Relaxed structures from a DFT study of the reaction Hf* + MoF6(g) → [1 Mo in Hf's place, with 2 F adsorbed]* + HfF4(g) at a top Hf atom (originally bonded to 5 O) on bare amorphous HfO2

They can include metastable forms and reference structures, such as a clean host or a free molecule. Learned potentials proposed many of the starting structures, and made any amorphous part.

A slab (F2H6Hf27MoO59), relaxed in r2SCAN+rVV10 with the first 49 atoms held:
95
Lattice="11.0452 0 0 -0.3012 10.8186 0 0 0 30" pbc="T T F"
H 3.936 6.808 6
O 4.147 7.473 6.655
H 0.503 1.544 7.021
H 2.618 3.776 7.005
O 1.034 0.885 7.479
O 1.971 3.436 7.627
H 6.892 8.544 7.691
O 1.544 9.102 7.87
O 9.528 8.735 8.066
Hf 3.057 7.979 8.209
H 4.377 10.627 8.22
O 2.018 6.307 8.3
O 4.565 9.685 8.312
O 6.901 8.257 8.61
Hf -0.088 9.996 8.559
O 10.165 4.413 8.75
Hf 2.333 1.742 8.914
O 4.261 1.958 8.916
Hf 1.026 4.792 8.981
H 6.879 6.044 8.958
O 9.872 0.572 9.287
O 6.962 5.309 9.578
O 7.571 2.533 9.751
Hf 8.725 8.243 9.782
O 1.72 0.124 9.932
Hf 5.617 9.168 10.042
O 1.548 3.061 10.13
Hf 8.717 4.309 10.109
O 3.958 7.954 10.117
Hf 5.618 2.347 10.356
O 9.403 6.454 10.389
O 10.53 9.066 10.431
O 5.564 0.263 10.567
Hf 8.797 1.012 10.78
O 7.66 9.826 10.836
O 0.983 5.385 10.872
O 5.046 4.194 10.951
O 6.887 7.56 10.973
O 9.74 2.813 11.216
Hf 6.206 5.764 11.69
O 1.466 8.172 11.661
Hf 0.733 10.249 11.7
Hf -0.152 6.857 11.828
Hf 0.517 3.438 11.92
O 7.726 4.499 11.956
O 4.279 2.079 12.061
O 6.846 1.814 12.203
Hf 3.387 7.977 12.179
O 5.192 9.052 12.168
O 9.936 0.162 12.264
O 0.97 1.49 12.364
O 4.158 6.138 12.354
Hf 5.135 0.3 12.644
O 10.326 5.061 12.63
O 2.847 10.158 12.559
Hf 7.35 8.709 12.749
Hf 3.974 3.957 12.775
O 9.381 8.063 12.796
O 2.016 4.097 13.157
O 6.732 6.879 13.423
Hf 7.483 3.109 13.601
O 5.775 4.367 13.645
O 6.646 10.437 13.577
O 0.442 9.871 13.708
Hf 10.711 1.006 13.991
O 0.48 6.919 13.971
O 8.756 1.644 14.348
O 10.955 3.113 14.289
O 2.917 8.086 14.311
O 4.439 0.383 14.518
Hf 10.434 5.182 14.596
O 3.758 3.043 14.705
O 8.432 4.705 14.663
Hf 10.155 8.55 14.714
O 7.93 8.657 14.891
Hf 2.332 10.199 14.852
O 1.52 1.112 15.024
O 6.385 2.396 15.184
Hf 1.84 3.094 15.19
O 3.716 5.555 15.206
Hf 7.564 6.47 15.199
Hf 7.633 10.792 15.256
Mo 2.324 6.614 15.383
O 9.645 10.443 15.399
O 9.559 6.779 15.647
O 1.127 5.095 15.669
Hf 5.254 3.987 15.826
F 0.812 8.806 15.897
Hf 4.94 0.936 16.414
O 6.324 5.615 16.37
O 3.105 10.525 16.64
O 6.647 0.001 16.703
O 2.474 7.161 16.944
F 1.898 2.996 17.092
O 4.791 2.742 17.234

A slab (F2H6Hf27MoO59), relaxed in r2SCAN+rVV10 with the first 49 atoms held:
95
Lattice="11.0452 0 0 -0.3012 10.8186 0 0 0 30" pbc="T T F"
H 3.936 6.808 6
O 4.147 7.473 6.655
H 0.503 1.544 7.021
H 2.618 3.776 7.005
O 1.034 0.885 7.479
O 1.971 3.436 7.627
H 6.892 8.544 7.691
O 1.544 9.102 7.87
O 9.528 8.735 8.066
Hf 3.057 7.979 8.209
H 4.377 10.627 8.22
O 2.018 6.307 8.3
O 4.565 9.685 8.312
O 6.901 8.257 8.61
Hf -0.088 9.996 8.559
O 10.165 4.413 8.75
Hf 2.333 1.742 8.914
O 4.261 1.958 8.916
Hf 1.026 4.792 8.981
H 6.879 6.044 8.958
O 9.872 0.572 9.287
O 6.962 5.309 9.578
O 7.571 2.533 9.751
Hf 8.725 8.243 9.782
O 1.72 0.124 9.932
Hf 5.617 9.168 10.042
O 1.548 3.061 10.13
Hf 8.717 4.309 10.109
O 3.958 7.954 10.117
Hf 5.618 2.347 10.356
O 9.403 6.454 10.389
O 10.53 9.066 10.431
O 5.564 0.263 10.567
Hf 8.797 1.012 10.78
O 7.66 9.826 10.836
O 0.983 5.385 10.872
O 5.046 4.194 10.951
O 6.887 7.56 10.973
O 9.74 2.813 11.216
Hf 6.206 5.764 11.69
O 1.466 8.172 11.661
Hf 0.733 10.249 11.7
Hf -0.152 6.857 11.828
Hf 0.517 3.438 11.92
O 7.726 4.499 11.956
O 4.279 2.079 12.061
O 6.846 1.814 12.203
Hf 3.387 7.977 12.179
O 5.192 9.052 12.168
O 9.954 0.182 12.271
O 4.161 6.146 12.331
O 0.991 1.503 12.394
O 2.839 10.169 12.542
Hf 5.126 0.305 12.646
O 10.321 5.063 12.622
Hf 7.344 8.706 12.749
Hf 4 3.973 12.764
O 9.389 8.073 12.784
O 2.016 4.096 13.178
O 6.719 6.874 13.427
Hf 7.426 3.088 13.637
O 6.656 10.441 13.561
O 5.763 4.371 13.654
O 0.453 9.901 13.737
Hf 10.727 1.027 14.015
O 0.458 6.912 13.979
O 10.954 3.13 14.276
O 2.887 8.102 14.302
O 8.763 1.65 14.372
O 4.447 0.293 14.537
O 3.79 2.93 14.579
Hf 10.379 5.17 14.59
O 8.392 4.672 14.683
Hf 10.129 8.532 14.711
O 7.925 8.649 14.872
Hf 2.317 10.211 14.869
O 3.595 5.513 15.017
O 1.53 1.199 15.127
Hf 1.903 3.197 15.095
O 6.312 2.332 15.173
Hf 7.479 6.399 15.208
Hf 7.657 10.767 15.241
Mo 2.268 6.616 15.343
O 9.658 10.431 15.406
O 9.486 6.761 15.629
O 1.037 5.089 15.692
Hf 5.069 3.853 15.932
F 0.792 8.733 15.903
O 6.206 5.491 16.329
Hf 5.01 0.775 16.445
O 3.093 10.45 16.664
O 6.412 10.672 16.718
F 2.875 3.713 16.783
O 2.54 7.1 16.909
O 4.984 2.51 17.343

A slab (F2H6Hf27MoO59), relaxed in r2SCAN+rVV10 with the first 49 atoms held:
95
Lattice="11.0452 0 0 -0.3012 10.8186 0 0 0 30" pbc="T T F"
H 3.936 6.808 6
O 4.147 7.473 6.655
H 0.503 1.544 7.021
H 2.618 3.776 7.005
O 1.034 0.885 7.479
O 1.971 3.436 7.627
H 6.892 8.544 7.691
O 1.544 9.102 7.87
O 9.528 8.735 8.066
Hf 3.057 7.979 8.209
H 4.377 10.627 8.22
O 2.018 6.307 8.3
O 4.565 9.685 8.312
O 6.901 8.257 8.61
Hf -0.088 9.996 8.559
O 10.165 4.413 8.75
Hf 2.333 1.742 8.914
O 4.261 1.958 8.916
Hf 1.026 4.792 8.981
H 6.879 6.044 8.958
O 9.872 0.572 9.287
O 6.962 5.309 9.578
O 7.571 2.533 9.751
Hf 8.725 8.243 9.782
O 1.72 0.124 9.932
Hf 5.617 9.168 10.042
O 1.548 3.061 10.13
Hf 8.717 4.309 10.109
O 3.958 7.954 10.117
Hf 5.618 2.347 10.356
O 9.403 6.454 10.389
O 10.53 9.066 10.431
O 5.564 0.263 10.567
Hf 8.797 1.012 10.78
O 7.66 9.826 10.836
O 0.983 5.385 10.872
O 5.046 4.194 10.951
O 6.887 7.56 10.973
O 9.74 2.813 11.216
Hf 6.206 5.764 11.69
O 1.466 8.172 11.661
Hf 0.733 10.249 11.7
Hf -0.152 6.857 11.828
Hf 0.517 3.438 11.92
O 7.726 4.499 11.956
O 4.279 2.079 12.061
O 6.846 1.814 12.203
Hf 3.387 7.977 12.179
O 5.192 9.052 12.168
O 9.969 0.177 12.252
O 1.061 1.45 12.389
O 4.173 6.132 12.39
O 10.353 5.043 12.624
O 2.853 10.142 12.601
Hf 5.19 0.318 12.653
O 9.376 8.145 12.732
Hf 4.007 3.976 12.763
Hf 7.37 8.694 12.761
O 2.034 4.094 13.124
O 6.788 6.851 13.432
Hf 7.526 3.143 13.613
O 6.61 10.421 13.645
O 5.797 4.34 13.692
O 0.481 9.888 13.701
O 0.314 6.95 13.892
Hf 10.733 0.994 13.977
O 10.937 3.057 14.039
O 8.769 1.623 14.337
O 3.272 8.222 14.367
O 4.324 0.635 14.474
O 8.46 4.729 14.648
Hf 10.469 5.238 14.655
Hf 10.215 8.499 14.699
Hf 2.324 10.223 14.71
O 3.7 3.435 14.778
O 8.041 8.688 14.839
Hf 1.751 3.175 14.975
O 1.551 1.151 15.18
O 6.38 2.329 15.218
Hf 7.527 6.499 15.285
Hf 7.745 10.75 15.258
O 9.74 10.45 15.417
O 9.524 6.801 15.707
F 0.972 8.871 15.847
Hf 5.291 3.885 15.912
O 0.837 4.585 15.914
O 3.915 5.995 15.87
O 5.724 7.909 15.929
Mo 4.013 7.716 16.022
Hf 5.083 0.78 16.337
O 3.551 9.907 16.372
O 6.507 5.348 16.468
O 6.826 0.022 16.759
O 4.637 2.495 17.183
F 3.425 7.731 17.77

A slab (F2H6Hf27MoO59), relaxed in r2SCAN+rVV10 with the first 49 atoms held:
95
Lattice="11.0452 0 0 -0.3012 10.8186 0 0 0 30" pbc="T T F"
H 3.936 6.808 6
O 4.147 7.473 6.655
H 0.503 1.544 7.021
H 2.618 3.776 7.005
O 1.034 0.885 7.479
O 1.971 3.436 7.627
H 6.892 8.544 7.691
O 1.544 9.102 7.87
O 9.528 8.735 8.066
Hf 3.057 7.979 8.209
H 4.377 10.627 8.22
O 2.018 6.307 8.3
O 4.565 9.685 8.312
O 6.901 8.257 8.61
Hf -0.088 9.996 8.559
O 10.165 4.413 8.75
Hf 2.333 1.742 8.914
O 4.261 1.958 8.916
Hf 1.026 4.792 8.981
H 6.879 6.044 8.958
O 9.872 0.572 9.287
O 6.962 5.309 9.578
O 7.571 2.533 9.751
Hf 8.725 8.243 9.782
O 1.72 0.124 9.932
Hf 5.617 9.168 10.042
O 1.548 3.061 10.13
Hf 8.717 4.309 10.109
O 3.958 7.954 10.117
Hf 5.618 2.347 10.356
O 9.403 6.454 10.389
O 10.53 9.066 10.431
O 5.564 0.263 10.567
Hf 8.797 1.012 10.78
O 7.66 9.826 10.836
O 0.983 5.385 10.872
O 5.046 4.194 10.951
O 6.887 7.56 10.973
O 9.74 2.813 11.216
Hf 6.206 5.764 11.69
O 1.466 8.172 11.661
Hf 0.733 10.249 11.7
Hf -0.152 6.857 11.828
Hf 0.517 3.438 11.92
O 7.726 4.499 11.956
O 4.279 2.079 12.061
O 6.846 1.814 12.203
Hf 3.387 7.977 12.179
O 5.192 9.052 12.168
O 9.962 0.182 12.252
O 1.046 1.46 12.377
O 4.182 6.149 12.423
O 10.361 5.049 12.625
O 2.815 10.161 12.607
Hf 5.204 0.31 12.659
O 9.387 8.158 12.734
Hf 4.018 3.943 12.781
Hf 7.383 8.687 12.755
O 2.052 4.122 13.14
O 6.838 6.83 13.409
Hf 7.527 3.153 13.615
O 6.658 10.427 13.604
O 5.794 4.361 13.701
O 0.466 9.9 13.7
O 0.316 6.966 13.896
Hf 10.709 1.012 13.972
O 10.945 3.068 14.036
O 8.752 1.633 14.356
O 3.241 8.261 14.384
O 4.409 0.355 14.536
O 8.48 4.717 14.636
O 3.751 3.126 14.715
Hf 10.481 5.24 14.658
Hf 10.197 8.505 14.699
Hf 2.249 10.228 14.72
O 8.038 8.691 14.844
Hf 1.777 3.18 14.962
O 1.519 1.161 15.132
O 6.342 2.316 15.18
Hf 7.539 6.505 15.291
Hf 7.713 10.746 15.262
O 9.716 10.46 15.41
O 9.534 6.809 15.709
O 3.857 5.57 15.754
Mo 4.041 7.346 15.823
O 5.761 7.723 15.828
Hf 5.271 3.995 15.892
O 0.862 4.598 15.902
F 0.969 8.938 15.857
Hf 5.124 1.015 16.322
O 6.605 5.292 16.496
O 6.743 0.027 16.744
F 3.134 10.629 16.684
O 4.743 2.683 17.259
O 3.385 7.916 17.258

A slab (F2H6Hf27MoO59), relaxed in r2SCAN+rVV10 with the first 49 atoms held:
95
Lattice="11.0452 0 0 -0.3012 10.8186 0 0 0 30" pbc="T T F"
H 3.936 6.808 6
O 4.147 7.473 6.655
H 0.503 1.544 7.021
H 2.618 3.776 7.005
O 1.034 0.885 7.479
O 1.971 3.436 7.627
H 6.892 8.544 7.691
O 1.544 9.102 7.87
O 9.528 8.735 8.066
Hf 3.057 7.979 8.209
H 4.377 10.627 8.22
O 2.018 6.307 8.3
O 4.565 9.685 8.312
O 6.901 8.257 8.61
Hf -0.088 9.996 8.559
O 10.165 4.413 8.75
Hf 2.333 1.742 8.914
O 4.261 1.958 8.916
Hf 1.026 4.792 8.981
H 6.879 6.044 8.958
O 9.872 0.572 9.287
O 6.962 5.309 9.578
O 7.571 2.533 9.751
Hf 8.725 8.243 9.782
O 1.72 0.124 9.932
Hf 5.617 9.168 10.042
O 1.548 3.061 10.13
Hf 8.717 4.309 10.109
O 3.958 7.954 10.117
Hf 5.618 2.347 10.356
O 9.403 6.454 10.389
O 10.53 9.066 10.431
O 5.564 0.263 10.567
Hf 8.797 1.012 10.78
O 7.66 9.826 10.836
O 0.983 5.385 10.872
O 5.046 4.194 10.951
O 6.887 7.56 10.973
O 9.74 2.813 11.216
Hf 6.206 5.764 11.69
O 1.466 8.172 11.661
Hf 0.733 10.249 11.7
Hf -0.152 6.857 11.828
Hf 0.517 3.438 11.92
O 7.726 4.499 11.956
O 4.279 2.079 12.061
O 6.846 1.814 12.203
Hf 3.387 7.977 12.179
O 5.192 9.052 12.168
O 9.932 0.172 12.282
O 4.158 6.132 12.309
O 0.963 1.492 12.38
O 10.313 5.027 12.611
O 2.815 10.169 12.596
Hf 5.166 0.301 12.659
Hf 7.39 8.707 12.748
Hf 3.959 3.971 12.762
O 9.397 8.081 12.822
O 2.005 4.073 13.172
O 6.766 6.882 13.414
Hf 7.489 3.132 13.601
O 5.766 4.408 13.627
O 6.679 10.434 13.589
O 0.466 9.904 13.698
O 0.459 6.886 13.872
Hf 10.718 1.016 14.01
O 10.955 3.113 14.345
O 3.079 8.09 14.281
O 8.734 1.628 14.383
O 4.448 0.298 14.544
Hf 10.456 5.183 14.58
O 3.766 3.033 14.717
O 8.439 4.719 14.661
Hf 10.317 8.514 14.776
Hf 2.282 10.096 14.75
O 7.932 8.648 14.942
O 1.559 1.103 15.04
O 3.649 5.629 15.129
O 6.316 2.507 15.159
Hf 1.845 3.105 15.203
Hf 7.619 6.53 15.189
Hf 7.687 10.734 15.272
O 9.711 10.422 15.414
Mo 2.278 6.764 15.522
O 1.136 5.185 15.702
O 9.614 6.769 15.661
O 1.095 8.578 15.746
Hf 5.187 4.232 15.769
Hf 5.055 1.232 16.266
O 6.323 5.76 16.364
O 6.664 0.197 16.674
F 3.136 10.72 16.688
F 1.904 3.018 17.108
O 2.71 7.084 17.096
O 4.813 2.956 17.197
